Relaxed crystal structures

Cs4RhO5 (I4), relaxed in r2SCAN:
{"group": "I4", "cell": {"a": 8.834, "c": 5.886}, "sites": [["Cs", "8c", 0.1047, 0.2987, 0], ["Rh", "2a", 0, 0, 0.4517], ["O", "2a", 0, 0, 0.14], ["O", "8c", 0.0686, 0.2027, 0.5025]]}

Cs4RhO5 (P21/m), relaxed in r2SCAN:
{"group": "P2_1/m", "cell": {"a": 8.016, "b": 6.364, "c": 9.217, "beta": 95.25}, "sites": [["Cs", "2e", 0.0284, 0.25, 0.3468], ["Cs", "2e", 0.4592, 0.25, 0.1116], ["Cs", "2e", 0.6596, 0.25, 0.5409], ["Cs", "2e", 0.8718, 0.25, 0.9248], ["Rh", "2e", 0.2601, 0.25, 0.7349], ["O", "2e", 0.0192, 0.25, 0.661], ["O", "2e", 0.3158, 0.25, 0.5492], ["O", "2e", 0.5034, 0.25, 0.8066], ["O", "4f", 0.2267, 0.0152, 0.8404]]}
